Relaxed point defects in Zn4V2O9 (P21)

Each is one defect in a periodic cell, named by the atoms that it adds and removes. Nearby atoms may have rearranged, and its site needn't be the most stable one. Unless it was free, the lattice is the bulk crystal's, which may come from another functional.

O in place of one V atom (O73V15Zn32, charge -4, atomic moments summing to 0.9 μB), loosely relaxed in r2SCAN:
120
Lattice="-4.9793 0 -9.155 9.6683 -8.135 -0.0452 -9.6683 -8.135 0.0452" pbc="T T T"
V -6.407 -10.847 -9.138
V -3.559 -6.796 -9.123
V -6.267 -2.738 -9.106
O -1.871 -11.016 -9.009
V -0.088 -6.74 -8.873
V -9.581 -6.788 -8.838
O -1.873 -3.189 -8.818
O -6.636 -12.489 -8.668
O -5.214 -14.872 -8.627
O -6.513 -4.358 -8.612
Zn -3.351 -1.973 -8.499
O -5.234 -6.775 -8.407
Zn -3.504 -10.382 -8.237
O -8.882 -10.709 -8.146
O 0.748 -10.668 -8.076
O -0.102 -5.301 -7.957
O -2.63 -14.443 -7.873
O -6.362 -9.71 -7.89
O 3.424 -9.692 -7.947
O -9.393 -5.387 -7.944
O -10.075 -8.052 -7.767
O -0.448 -8.033 -7.793
O -2.662 -6.37 -7.693
Zn -2.152 -4.511 -7.288
Zn -5.485 -13.148 -7.163
O -3.996 -11.896 -7.019
Zn 4.247 -8.1 -7.003
Zn -5.441 -5.085 -7.047
O -3.98 -3.821 -6.983
Zn -5.47 -8.246 -6.927
O -3.654 -0.948 -6.869
Zn -8.724 -9.14 -6.832
Zn 0.954 -9.122 -6.816
Zn 0.865 -4.029 -6.778
Zn 0.852 -12.17 -6.694
O -3.66 -9.129 -6.718
Zn -2.078 -7.962 -6.511
Zn -11.799 -7.866 -6.501
O 2.294 -7.872 -6.232
Zn -2.648 -12.992 -6.098
O -7.375 -7.871 -6.112
O 2.399 -4.959 -6.084
O -5.17 -14.611 -5.954
O -7.198 -5.055 -5.978
O -0.996 -11.766 -5.77
O -4.94 -6.65 -5.814
O -0.964 -3.903 -5.82
Zn -4.038 -2.462 -5.629
O -8.4 -10.563 -5.486
O 1.529 -10.627 -5.499
O -10.647 -9.173 -5.481
O -0.61 -8.929 -5.47
Zn -4.045 -10.662 -5.374
O -2.046 -14.598 -5.284
V 2.259 -6.461 -5.183
V -7.479 -6.494 -5.014
O -2.38 -6.752 -4.887
V -0.974 -10.401 -4.673
O -5.774 -10.18 -4.709
V -1.088 -2.523 -4.734
O 4.093 -10.365 -4.562
O 0.665 -6.375 -4.632
V -4.029 -6.601 -4.353
O -9.012 -6.364 -4.394
O -3.713 -12.325 -4.312
Zn -4.836 -13.802 -4.243
O -2.73 -2.646 -4.156
V -7.317 -10.46 -4.107
V 2.502 -10.518 -4.072
O -2.523 -10.085 -4.057
O 3.203 -6.544 -3.704
Zn -1.173 -14.705 -3.626
O -6.412 -6.544 -3.628
Zn -0.913 -6.521 -3.605
O -4.15 -5.082 -3.614
O 6.172 -6.816 -3.373
O 0.006 -10.632 -3.263
O -0.187 -2.524 -3.27
O 5.644 -8.082 -3.229
O -4.201 -7.918 -3.217
O 2.254 -3.712 -3.185
O 2.371 -11.928 -3.053
O 2.186 -9.092 -3.095
O -7.637 -9.029 -3.122
Zn -2.909 -11.965 -2.622
Zn -2.918 -3.885 -2.554
O -1.3 -13.109 -2.356
Zn 3.654 -8.001 -2.386
Zn -6.069 -8.154 -2.308
Zn -6.005 -5.075 -2.264
O -1.297 -5.019 -2.335
Zn 0.489 -12.258 -2.183
O -1.005 -7.852 -2.175
Zn 0.561 -4.123 -2.213
O -1.101 -15.984 -2.12
Zn -2.813 -8.635 -2.078
Zn 0.475 -9.097 -2.002
Zn -9.278 -9.048 -2.021
Zn 6.804 -8.651 -1.713
O -4.594 -3.948 -1.374
O 1.453 -13.708 -1.309
O -4.424 -12.24 -1.339
O -2.389 -10.395 -1.35
O -5.143 -9.573 -1.276
O 4.75 -9.318 -1.251
O -2.356 -2.353 -1.261
O 1.192 -5.652 -1.175
O -5.745 -6.624 -1.002
O 3.641 -6.728 -0.884
Zn -1.555 -14.278 -0.816
Zn -1.423 -6.247 -0.777
O 0.319 -2.645 -0.705
O 0.219 -10.81 -0.636
O -7.97 -8.396 -0.526
V -4.997 -10.986 -0.358
O 1.538 -8.441 -0.446
O -3.096 -7.241 -0.432
O 6.457 -7.087 -0.421
V 4.684 -10.767 -0.342
V 1.428 -14.873 -0.064

Zn in place of one O atom (O71V16Zn33, charge +2), loosely relaxed in r2SCAN:
120
Lattice="-4.9793 0 -9.155 9.6683 -8.135 -0.0452 -9.6683 -8.135 0.0452" pbc="T T T"
V -3.586 -6.771 -9.15
Zn -5.546 -15.693 -9.018
V -0.063 -6.701 -8.904
V -9.554 -6.76 -8.811
O -1.889 -3.122 -8.81
O -1.839 -11.182 -8.699
O -6.831 -12.173 -8.478
O -6.551 -4.058 -8.454
Zn -3.543 -10.241 -8.418
O -5.243 -6.652 -8.426
Zn -3.536 -2.268 -8.266
O 0.858 -10.598 -8.151
O 3.492 -9.269 -8.185
O -8.952 -10.587 -8.11
O -6.495 -9.385 -8.061
O -9.389 -5.307 -8.023
O 0.011 -5.252 -8.018
O -2.489 -14.43 -7.764
O -0.412 -7.981 -7.805
O -2.579 -6.382 -7.797
O -9.975 -7.938 -7.657
Zn -5.374 -13.479 -7.313
Zn -1.976 -4.564 -7.292
Zn -2.208 -12.566 -7.158
O -4.063 -12.009 -7.063
Zn -5.415 -5.041 -7.071
Zn -5.486 -8.15 -6.951
O -3.864 -3.896 -6.971
Zn -8.497 -12.181 -6.859
Zn 1.071 -12.152 -6.812
O -3.74 -9.123 -6.82
Zn 0.864 -9.082 -6.785
Zn -8.66 -9.147 -6.709
O -3.581 -1.081 -6.733
Zn -2.116 -7.984 -6.593
Zn 4.201 -8.645 -6.361
Zn -11.718 -7.982 -6.442
O 2.62 -5.19 -6.162
O 2.318 -8.006 -6.032
O -7.32 -7.884 -5.977
O -7.132 -5.072 -5.971
O -0.824 -12.038 -5.91
O 4.861 -6.793 -5.93
O -0.799 -3.868 -5.869
O -4.88 -6.626 -5.815
Zn -4.142 -10.706 -5.636
O -0.883 -9.186 -5.578
O -8.014 -10.692 -5.544
O 1.441 -10.612 -5.527
O -10.417 -9.193 -5.478
Zn -3.899 -2.704 -5.473
V 2.215 -6.509 -5.112
O -2.27 -6.662 -5.016
V -7.504 -6.467 -4.978
O -2.274 -14.9 -4.867
O 4.055 -10.193 -4.856
V -1.037 -10.695 -4.796
V -0.969 -2.562 -4.754
O 0.629 -6.273 -4.653
V -3.942 -14.772 -4.4
O -5.539 -10.402 -4.388
V -3.888 -6.533 -4.443
O -9.084 -6.335 -4.447
O -2.682 -10.821 -4.288
V 2.493 -10.478 -4.177
O -2.58 -2.633 -4.098
V -7.164 -10.589 -4.038
O -4.15 -13.242 -3.677
O 3.229 -6.565 -3.707
O -4.1 -4.987 -3.713
O -6.488 -6.506 -3.553
Zn -0.916 -6.458 -3.604
Zn -0.974 -14.672 -3.376
O 0.036 -2.62 -3.36
O -0.123 -10.683 -3.334
O 5.521 -7.954 -3.304
O -4.083 -7.859 -3.309
O 2.126 -9.107 -3.172
O 2.391 -11.872 -3.147
O -7.525 -9.131 -3.091
O 2.364 -3.859 -3.057
Zn -2.984 -11.955 -2.651
Zn -5.912 -8.177 -2.558
Zn -5.822 -4.925 -2.556
Zn -2.885 -3.868 -2.509
Zn 3.642 -8.101 -2.402
Zn 3.782 -5.064 -2.443
O -1.372 -13.082 -2.258
O -1.3 -4.996 -2.277
Zn 0.434 -12.172 -2.17
O -1.024 -7.817 -2.212
Zn 0.522 -4.118 -2.15
Zn -9.205 -9.148 -2.111
Zn 0.421 -9.078 -2.108
O -1.012 -16.061 -1.972
Zn -2.841 -8.534 -1.992
Zn 6.76 -8.51 -1.907
O -4.592 -12.04 -1.403
O -2.485 -10.337 -1.431
O -4.605 -3.948 -1.365
O -2.409 -2.24 -1.349
O 4.565 -9.38 -1.184
O 1.288 -5.624 -1.214
O 1.394 -13.471 -1.081
O -5.191 -9.314 -1.135
O 3.767 -6.583 -1.063
O -5.867 -6.618 -0.971
Zn -1.397 -6.276 -0.82
O 0.139 -10.716 -0.682
O 0.275 -2.58 -0.701
Zn -1.736 -13.772 -0.468
O 1.556 -8.398 -0.527
O -3.111 -7.164 -0.455
O 6.449 -7.002 -0.513
O -8.295 -8.11 -0.425
V -5.06 -10.78 -0.296
V 4.663 -10.803 -0.288
V -7.526 -6.589 -0.229
V -1.52 -10.634 -0.021
V -1.375 -2.54 -0.005

Zn in place of one O atom (O71V16Zn33, charge +4), loosely relaxed in r2SCAN:
120
Lattice="-4.9793 0 -9.155 9.6683 -8.135 -0.0452 -9.6683 -8.135 0.0452" pbc="T T T"
V -6.43 -10.771 -9.101
V -3.499 -6.725 -9.11
V -6.566 -2.711 -9.008
V 0.077 -6.836 -8.917
O -1.721 -11.076 -8.767
V -9.618 -6.681 -8.781
O -5.134 -14.903 -8.737
O -1.88 -3.237 -8.675
O -6.552 -12.384 -8.501
O -6.598 -4.345 -8.464
Zn -3.421 -10.189 -8.411
O -5.14 -6.647 -8.412
O 1.005 -10.719 -8.205
Zn -3.602 -2.441 -8.221
O -8.886 -10.72 -8.12
O 0.074 -5.401 -8.021
O -2.581 -14.553 -7.905
O -6.452 -9.576 -7.894
O 3.301 -9.602 -7.921
O -0.284 -8.115 -7.817
O -9.662 -5.245 -7.829
O -9.97 -8.011 -7.723
O -2.513 -6.389 -7.733
Zn -5.133 -13.18 -7.353
Zn -1.925 -12.661 -7.409
O -3.718 -11.917 -7.097
Zn 4.277 -8.106 -7.135
Zn -2.047 -4.607 -7.074
Zn -8.502 -9.147 -6.951
Zn -5.403 -8.186 -6.968
Zn 1.008 -4.119 -6.965
Zn -5.394 -5.081 -6.943
O -3.675 -1 -6.892
Zn 1.118 -12.162 -6.762
O -3.63 -9.071 -6.816
Zn 1.113 -9.11 -6.834
O -3.886 -3.888 -6.816
Zn -11.737 -8.025 -6.742
Zn -2.007 -7.95 -6.565
O 2.416 -7.747 -6.175
O -7.306 -7.873 -6.064
O -4.892 -14.631 -5.985
O -7.137 -12.912 -5.773
O -7.134 -5.088 -5.84
O -0.702 -3.955 -5.786
O -0.832 -12.037 -5.701
O -4.946 -6.7 -5.717
Zn -3.882 -10.637 -5.635
O 1.505 -10.58 -5.536
O -10.592 -9.199 -5.462
O -0.775 -9.092 -5.53
Zn -4.01 -2.436 -5.505
O -8.217 -10.458 -5.386
O -2.24 -14.87 -5.09
V -7.511 -6.552 -4.99
V 2.275 -6.452 -5.043
O -2.308 -6.728 -4.907
O -5.56 -10.676 -4.726
V -0.978 -10.533 -4.692
V -0.96 -2.608 -4.698
V -7.034 -11.42 -4.649
O -9.195 -6.496 -4.579
V -3.933 -14.694 -4.518
O 4.081 -10.381 -4.534
O 0.711 -6.412 -4.508
Zn -1.066 -13.398 -4.323
V -3.942 -6.673 -4.327
O -2.601 -2.75 -4.176
O -2.614 -10.653 -4.14
V 2.485 -10.505 -4.086
Zn -10.507 -7.878 -4.055
O -3.908 -13.207 -3.771
O 3.325 -6.457 -3.681
O -4.209 -5.176 -3.554
O 5.569 -7.918 -3.487
O -6.674 -6.736 -3.487
Zn -0.933 -6.508 -3.532
O -0.043 -10.546 -3.269
O -4.174 -7.977 -3.178
O -0.091 -2.451 -3.227
O 2.325 -11.923 -3.079
O 2.172 -9.054 -3.141
O 2.251 -3.773 -3.086
Zn -2.934 -3.949 -2.566
Zn -3.035 -11.905 -2.533
Zn 3.744 -8.127 -2.476
O -1.281 -13 -2.434
Zn -5.974 -5.057 -2.389
O -1.176 -16.101 -2.259
O -1.28 -4.994 -2.289
Zn -6.059 -8.091 -2.186
Zn 0.503 -12.084 -2.092
O -1.03 -7.791 -2.073
Zn 3.395 -5.108 -2.093
Zn 0.443 -4.049 -2.065
Zn 0.48 -8.97 -2.037
Zn 6.635 -8.65 -1.942
Zn -2.824 -8.539 -1.882
Zn 0.187 -1.077 -1.736
O -4.722 -12.151 -1.429
O -4.601 -3.96 -1.363
O -2.492 -10.39 -1.297
O 4.776 -9.356 -1.294
O -2.391 -2.339 -1.343
O 1.496 -5.494 -1.165
Zn -1.426 -14.414 -1.093
O 1.467 -13.465 -1.141
O -5.303 -9.487 -1.112
O -7.917 -8.206 -1.097
O 3.85 -6.735 -1.023
O -5.772 -6.522 -0.934
Zn -1.438 -6.137 -0.698
O 0.187 -10.663 -0.627
O 1.632 -8.344 -0.486
O 6.587 -7.125 -0.517
O 0.151 -2.656 -0.548
V -5.1 -10.913 -0.262
V 4.778 -10.782 -0.35
O -3.124 -7.071 -0.341
V 1.519 -14.851 -0.218

Zn in place of one O atom (O71V16Zn33, charge +3, atomic moments summing to 0.7 μB), loosely relaxed in r2SCAN:
120
Lattice="-4.9793 0 -9.155 9.6683 -8.135 -0.0452 -9.6683 -8.135 0.0452" pbc="T T T"
V -6.399 -10.713 -9.14
V -3.597 -6.766 -9.135
V 0.014 -6.736 -8.923
V -9.615 -6.759 -8.803
O -1.844 -3.061 -8.79
O -1.805 -11.149 -8.721
O -6.584 -12.327 -8.463
O -6.572 -4.148 -8.486
Zn -3.48 -10.163 -8.409
O -5.247 -6.652 -8.423
Zn -3.534 -2.227 -8.284
O 0.887 -10.634 -8.158
O 3.439 -9.33 -8.191
O -8.868 -10.628 -8.099
O 0.086 -5.282 -8.06
O -6.38 -9.5 -7.997
O -9.482 -5.325 -7.973
O -2.556 -14.415 -7.767
O -0.389 -8.003 -7.834
O -2.542 -6.349 -7.828
O -10.032 -7.97 -7.673
Zn -2.022 -4.533 -7.32
Zn -2.156 -12.559 -7.17
O -3.946 -11.832 -6.976
Zn -5.495 -8.122 -6.951
Zn -5.422 -5.028 -7.048
O -3.89 -3.857 -6.993
Zn -5.407 -13.033 -6.882
Zn 1.053 -12.171 -6.795
Zn 0.898 -9.103 -6.799
O -3.693 -9.007 -6.834
Zn 1.047 -4.039 -6.822
Zn -8.691 -9.139 -6.695
O -3.616 -1.046 -6.735
Zn -2.049 -7.92 -6.595
Zn -11.737 -7.973 -6.457
Zn 4.198 -8.576 -6.427
O 2.332 -7.977 -6.075
O 2.516 -5.112 -6.068
O -4.854 -14.798 -5.973
O -7.327 -7.877 -6.022
O -7.139 -5.065 -5.958
O -0.825 -12.009 -5.874
O -0.831 -3.878 -5.894
O -4.891 -6.606 -5.804
Zn -4.031 -10.478 -5.572
O -0.838 -9.149 -5.574
O -8.032 -10.658 -5.518
O 1.434 -10.615 -5.514
O -10.449 -9.197 -5.468
Zn -3.936 -2.664 -5.49
V 2.183 -6.523 -5.09
O -2.275 -6.649 -5.008
V -7.507 -6.478 -4.989
O -2.312 -14.857 -4.93
V -0.99 -10.649 -4.777
O 4.027 -10.204 -4.842
V -1.005 -2.572 -4.758
O 0.602 -6.37 -4.605
V -3.977 -14.733 -4.464
O -9.093 -6.364 -4.478
O -5.527 -10.433 -4.402
V -3.893 -6.549 -4.432
O -2.633 -10.716 -4.224
V 2.482 -10.496 -4.155
O -2.615 -2.644 -4.108
V -7.149 -10.604 -4.035
O -4.157 -13.226 -3.693
O 3.23 -6.564 -3.722
O -4.114 -5.016 -3.682
O -6.504 -6.532 -3.557
Zn -0.955 -6.52 -3.563
Zn -1.007 -14.675 -3.448
O 5.493 -7.947 -3.412
O 0.005 -2.666 -3.376
O -0.081 -10.654 -3.316
O -4.073 -7.887 -3.309
O 2.137 -9.105 -3.167
O 2.384 -11.894 -3.103
O -7.5 -9.164 -3.056
O 2.359 -3.876 -3.058
Zn -2.979 -11.924 -2.686
Zn -5.9 -8.183 -2.542
Zn -5.828 -4.956 -2.537
Zn -2.884 -3.913 -2.527
Zn 3.65 -8.113 -2.41
Zn 3.783 -5.056 -2.433
O -1.363 -13.073 -2.345
O -1.294 -5.025 -2.273
Zn 0.469 -12.169 -2.187
Zn -9.212 -9.203 -2.161
Zn 0.52 -4.155 -2.154
O -1.077 -16.151 -2.126
Zn 0.43 -9.06 -2.088
O -1.058 -7.845 -2.147
Zn 6.67 -8.622 -2.017
Zn -2.872 -8.585 -1.931
O -4.571 -12.022 -1.411
O -2.423 -10.39 -1.356
O -2.391 -2.302 -1.368
O -4.594 -3.981 -1.34
O 4.68 -9.381 -1.245
O 1.342 -5.637 -1.213
O -5.087 -9.294 -1.125
O 3.903 -6.588 -1.114
O 1.199 -13.521 -0.98
O -5.94 -6.608 -0.97
Zn -1.438 -6.267 -0.789
O 0.212 -10.71 -0.679
O 0.268 -2.608 -0.702
Zn -1.811 -13.743 -0.601
O 1.602 -8.382 -0.53
O 6.571 -7.096 -0.488
O -8.414 -8.119 -0.388
O -3.157 -7.141 -0.426
V -5 -10.77 -0.284
V 4.701 -10.803 -0.306
Zn 8.873 -7.779 -0.175
V -7.6 -6.611 -0.218
V -1.389 -2.618 -0.01

Zn in place of one O atom (O71V16Zn33, charge +1, atomic moments summing to 0.9 μB), loosely relaxed in r2SCAN:
120
Lattice="-4.9793 0 -9.155 9.6683 -8.135 -0.0452 -9.6683 -8.135 0.0452" pbc="T T T"
V -3.59 -6.771 -9.145
V -6.386 -2.569 -9.147
Zn -5.502 -15.747 -9.039
V -0.058 -6.694 -8.896
V -9.582 -6.717 -8.814
O -1.905 -3.105 -8.811
O -1.821 -11.171 -8.694
O -6.838 -12.173 -8.486
O -6.586 -4.109 -8.471
Zn -3.54 -10.269 -8.402
O -5.243 -6.656 -8.427
Zn -3.522 -2.135 -8.33
O 0.887 -10.585 -8.152
O 3.481 -9.299 -8.172
O -8.957 -10.585 -8.107
O -6.486 -9.387 -8.06
O -9.467 -5.252 -8.005
O 0.008 -5.239 -8.019
O -0.415 -7.969 -7.79
O -2.579 -6.373 -7.795
O -2.484 -14.479 -7.746
O -9.949 -7.921 -7.661
Zn -5.308 -13.499 -7.315
Zn -2.004 -4.535 -7.302
Zn -2.141 -12.641 -7.203
O -4.011 -12.017 -7.074
Zn -5.409 -5.034 -7.068
O -3.882 -3.865 -7.006
Zn -8.486 -12.18 -6.868
Zn -5.483 -8.153 -6.939
Zn 1.08 -12.154 -6.812
O -3.737 -9.129 -6.814
Zn 0.862 -9.082 -6.777
Zn -8.672 -9.132 -6.712
O -3.571 -1.057 -6.717
Zn -2.119 -7.979 -6.582
Zn -11.708 -7.934 -6.475
Zn 4.204 -8.637 -6.366
O 2.642 -5.186 -6.174
O 2.316 -7.995 -6.037
O -7.315 -7.888 -5.98
O -7.128 -5.079 -5.976
O -0.829 -12.028 -5.891
O 4.855 -6.788 -5.911
O -0.811 -3.858 -5.876
O -4.868 -6.622 -5.82
O -8.032 -10.688 -5.552
Zn -4.116 -10.733 -5.637
O -0.876 -9.187 -5.569
O 1.462 -10.615 -5.535
O -10.437 -9.183 -5.485
Zn -3.883 -2.676 -5.513
V 2.215 -6.496 -5.121
O -2.279 -6.682 -4.992
V -7.503 -6.471 -4.98
O 4.08 -10.15 -4.874
O -2.268 -14.889 -4.84
V -1.036 -10.696 -4.783
V -0.974 -2.551 -4.758
O 0.622 -6.26 -4.677
V -3.933 -14.763 -4.389
O -5.545 -10.439 -4.421
V -3.902 -6.554 -4.423
O -9.084 -6.338 -4.447
O -2.679 -10.813 -4.269
V 2.522 -10.458 -4.188
V -7.167 -10.59 -4.051
O -2.589 -2.642 -4.107
O -4.166 -13.228 -3.682
O 3.206 -6.556 -3.702
O -4.107 -5.028 -3.666
O -6.472 -6.518 -3.576
Zn -0.907 -6.463 -3.599
O 0.034 -2.602 -3.364
Zn -0.957 -14.674 -3.348
O -0.105 -10.699 -3.328
O -4.103 -7.893 -3.307
O 5.516 -7.934 -3.286
O 2.472 -11.847 -3.186
O 2.131 -9.099 -3.164
O -7.511 -9.134 -3.109
O 2.351 -3.854 -3.056
Zn -2.994 -11.957 -2.635
Zn -5.939 -8.148 -2.5
Zn -5.862 -4.983 -2.465
Zn -2.894 -3.867 -2.522
Zn 3.637 -8.092 -2.394
Zn 3.77 -5.059 -2.445
O -1.295 -4.988 -2.296
O -1.408 -13.089 -2.237
Zn 0.411 -12.18 -2.167
O -1.01 -7.812 -2.199
Zn -9.184 -9.152 -2.08
Zn 0.429 -9.084 -2.098
Zn 0.518 -4.109 -2.145
O -1.027 -16.084 -1.984
Zn -2.843 -8.496 -1.963
Zn 6.751 -8.513 -1.895
O -4.605 -12.034 -1.406
O -2.486 -10.317 -1.428
O -4.604 -3.932 -1.362
O 1.393 -13.565 -1.336
O -2.425 -2.25 -1.344
O 4.58 -9.364 -1.175
O 1.291 -5.631 -1.218
O -5.196 -9.316 -1.122
O 3.784 -6.576 -1.063
O -5.852 -6.604 -0.969
Zn -1.402 -6.234 -0.811
O 0.142 -10.718 -0.677
O 0.23 -2.636 -0.693
O 1.566 -8.399 -0.515
O -3.122 -7.096 -0.474
O 6.459 -7.003 -0.484
Zn -1.68 -13.803 -0.435
O -8.344 -8.277 -0.371
V -5.068 -10.778 -0.29
V 4.678 -10.793 -0.284
V -7.621 -6.612 -0.259
V -1.521 -10.634 -0.022

Zn in place of one V atom (O72V15Zn33, charge -3), loosely relaxed in r2SCAN:
120
Lattice="-4.9793 0 -9.155 9.6683 -8.135 -0.0452 -9.6683 -8.135 0.0452" pbc="T T T"
V -6.541 -10.728 -9.115
V -3.587 -6.751 -9.127
V -0.009 -6.777 -8.9
O -1.829 -11.118 -8.686
V -9.636 -6.758 -8.74
O -1.863 -3.079 -8.732
Zn -3.284 -1.718 -8.693
O -6.634 -12.333 -8.601
O -6.547 -4.327 -8.597
O -5.264 -14.764 -8.421
Zn -3.547 -10.258 -8.381
O -5.218 -6.705 -8.411
O -8.795 -10.753 -8.18
O 0.843 -10.647 -8.149
O 3.377 -9.68 -7.991
O -9.29 -5.303 -7.976
O 0.114 -5.337 -8.039
O -6.485 -9.542 -7.876
O -0.429 -8.021 -7.757
O -11.752 -6.351 -7.779
O -2.554 -6.316 -7.796
O -9.871 -8.135 -7.687
Zn -2.129 -12.69 -7.282
Zn -5.379 -13.218 -7.183
Zn 4.258 -8.121 -7.175
Zn -2.188 -4.459 -7.221
O -3.94 -11.924 -7.025
Zn -5.421 -5.042 -6.995
O -3.592 -0.891 -6.957
Zn -8.452 -9.165 -6.877
Zn -5.451 -8.161 -6.924
O -3.971 -3.847 -6.888
Zn 1.075 -12.16 -6.756
O -3.679 -9.084 -6.8
Zn 0.941 -9.114 -6.818
Zn 0.995 -4.088 -6.794
Zn -11.652 -7.862 -6.574
Zn -2.071 -7.936 -6.538
O 2.324 -7.865 -6.203
O 2.568 -5.054 -6.08
O -7.262 -7.874 -5.99
O -0.845 -12.023 -5.895
O 4.751 -6.677 -5.85
O -7.099 -5.05 -5.936
O -0.872 -3.856 -5.895
O -4.91 -6.641 -5.763
Zn -4.013 -2.367 -5.699
O -8.187 -10.647 -5.56
Zn -3.996 -10.633 -5.577
O 1.45 -10.583 -5.559
O -0.862 -9.197 -5.493
O -10.625 -9.153 -5.429
V 2.192 -6.486 -5.148
V -7.445 -6.474 -4.964
O -2.342 -14.821 -4.931
O -2.303 -6.744 -4.95
O 4.077 -9.979 -4.816
V -1.09 -2.525 -4.751
V -0.99 -10.722 -4.745
O 0.583 -6.33 -4.698
O -5.592 -10.537 -4.569
O -9.067 -6.341 -4.552
V -3.973 -14.747 -4.39
V -3.946 -6.648 -4.333
O -2.636 -10.852 -4.197
V 2.56 -10.393 -4.214
O -2.731 -2.659 -4.19
V -7.201 -10.606 -4.125
O 3.125 -6.571 -3.688
Zn -0.969 -14.649 -3.56
O -4.207 -13.228 -3.64
Zn -0.943 -6.519 -3.56
O -6.531 -6.57 -3.511
O -4.059 -5.172 -3.543
O 2.665 -11.815 -3.348
O -0.066 -10.795 -3.286
O -7.55 -9.151 -3.296
O -4.13 -8.009 -3.286
O 5.512 -7.928 -3.299
O -0.121 -2.544 -3.328
O 2.084 -9.088 -3.108
O 2.279 -3.836 -3.059
Zn -2.973 -12.033 -2.577
Zn -2.97 -3.877 -2.553
Zn 3.681 -5.08 -2.451
Zn 3.63 -8.115 -2.412
O -1.405 -13.189 -2.269
O -1.314 -5.004 -2.301
O -1.119 -16.017 -2.183
Zn 0.469 -4.093 -2.161
Zn 0.399 -9.095 -2.056
Zn -9.249 -9.045 -2.091
Zn -6.317 -8.115 -2.101
O -1.051 -7.842 -2.145
Zn -6.268 -5.035 -2.074
Zn 0.352 -12.233 -2.023
Zn 6.729 -8.629 -1.924
Zn -2.929 -8.511 -1.852
O -4.653 -12.12 -1.407
O -2.491 -10.388 -1.396
O -4.681 -3.885 -1.372
O 1.648 -13.277 -1.256
O -2.392 -2.311 -1.341
O -5.135 -9.436 -1.161
O 4.634 -9.311 -1.175
O 1.308 -5.618 -1.216
O 3.846 -6.593 -1.076
O -5.581 -6.599 -1.034
O -7.906 -8.409 -0.802
Zn -1.416 -14.443 -0.75
Zn -1.523 -6.155 -0.711
O 0.279 -2.654 -0.691
O 0.099 -10.616 -0.631
O 1.619 -8.369 -0.487
O 6.502 -7.187 -0.432
V -5.023 -10.861 -0.285
V 4.665 -10.767 -0.291
O -3.088 -7.223 -0.315
Zn 1.558 -14.761 -0.058
V -1.345 -2.713 0.005

Zn in place of one V atom (O72V15Zn33, charge -2, atomic moments summing to 0.9 μB), loosely relaxed in r2SCAN:
120
Lattice="-4.9793 0 -9.155 9.6683 -8.135 -0.0452 -9.6683 -8.135 0.0452" pbc="T T T"
V -6.534 -10.732 -9.11
V -3.591 -6.75 -9.117
V -0.011 -6.773 -8.904
V -9.618 -6.749 -8.758
O -1.839 -11.127 -8.702
O -1.853 -3.084 -8.738
Zn -3.305 -1.765 -8.654
O -6.639 -12.339 -8.602
O -6.553 -4.319 -8.601
O -5.237 -14.749 -8.454
Zn -3.535 -10.228 -8.377
O -5.223 -6.698 -8.398
O -8.794 -10.736 -8.166
O 0.833 -10.634 -8.143
O 0.117 -5.327 -8.055
O 3.386 -9.672 -8
O -9.318 -5.291 -7.99
O -6.472 -9.542 -7.882
O -0.432 -8.01 -7.756
O -11.803 -6.344 -7.82
O -2.56 -6.317 -7.785
O -9.895 -8.084 -7.648
Zn -2.122 -12.674 -7.267
Zn -5.389 -13.205 -7.18
Zn 4.252 -8.108 -7.186
Zn -2.188 -4.46 -7.227
O -3.936 -11.924 -7.031
Zn -5.418 -5.027 -6.999
Zn -8.465 -9.16 -6.87
Zn -5.45 -8.156 -6.914
O -3.972 -3.816 -6.919
O -3.597 -0.879 -6.947
Zn 1.075 -12.149 -6.766
O -3.681 -9.078 -6.785
Zn 0.94 -9.105 -6.81
Zn 0.991 -4.087 -6.791
Zn -11.648 -7.872 -6.579
Zn -2.069 -7.929 -6.527
O 2.336 -7.863 -6.212
O 2.564 -5.055 -6.082
O -7.265 -7.879 -5.988
O -0.839 -12.024 -5.897
O -7.109 -5.048 -5.947
O -0.872 -3.867 -5.899
O -4.903 -14.798 -5.829
O -4.927 -6.623 -5.747
Zn -4.022 -2.366 -5.687
O -8.186 -10.641 -5.551
Zn -4.003 -10.638 -5.576
O 1.452 -10.581 -5.548
O -0.856 -9.195 -5.496
O -10.639 -9.167 -5.427
V 2.193 -6.487 -5.15
O -2.323 -14.809 -4.978
V -7.46 -6.471 -4.976
O -2.324 -6.749 -4.923
O 4.068 -10.029 -4.776
V -1.096 -2.541 -4.752
V -0.985 -10.718 -4.747
O 0.586 -6.343 -4.69
O -5.596 -10.529 -4.558
O -9.082 -6.345 -4.574
V -3.959 -14.743 -4.414
V -3.965 -6.648 -4.319
O -2.629 -10.848 -4.2
V 2.54 -10.411 -4.188
O -2.737 -2.681 -4.193
V -7.204 -10.609 -4.116
O -4.178 -13.232 -3.651
O 3.148 -6.569 -3.703
Zn -0.977 -14.668 -3.57
Zn -0.942 -6.524 -3.555
O -6.569 -6.558 -3.501
O -4.104 -5.178 -3.511
O 2.6 -11.835 -3.295
O -0.062 -10.784 -3.286
O -7.556 -9.163 -3.252
O -4.178 -8.009 -3.267
O 5.536 -7.926 -3.325
O -0.123 -2.56 -3.333
O 2.084 -9.085 -3.105
O 2.28 -3.851 -3.072
Zn -2.956 -12.034 -2.58
Zn -2.964 -3.882 -2.551
Zn 3.694 -5.079 -2.457
Zn 3.641 -8.107 -2.429
O -1.369 -13.191 -2.273
O -1.319 -5.011 -2.298
O -1.098 -16.021 -2.178
Zn 0.47 -4.105 -2.165
Zn -9.246 -9.073 -2.079
Zn 0.397 -9.084 -2.051
Zn -6.275 -8.131 -2.128
O -1.066 -7.847 -2.139
Zn -6.17 -5.034 -2.134
Zn 0.352 -12.208 -1.998
Zn 6.734 -8.628 -1.932
Zn -2.934 -8.527 -1.867
O -4.643 -12.111 -1.42
O -2.483 -10.394 -1.391
O -4.663 -3.879 -1.359
O 1.689 -13.295 -1.25
O -2.388 -2.306 -1.344
O 4.63 -9.309 -1.188
O 1.303 -5.621 -1.208
O -5.12 -9.423 -1.133
O 3.844 -6.592 -1.081
O -5.587 -6.597 -1.041
Zn -1.441 -14.444 -0.751
O -7.89 -8.421 -0.764
Zn -1.512 -6.16 -0.708
O 0.284 -2.648 -0.703
O 0.115 -10.645 -0.631
O 1.601 -8.373 -0.475
O 6.499 -7.193 -0.44
V -5.012 -10.864 -0.282
V 4.662 -10.755 -0.291
O -3.087 -7.23 -0.307
Zn 1.549 -14.792 -0.106
V -1.343 -2.708 -0.001
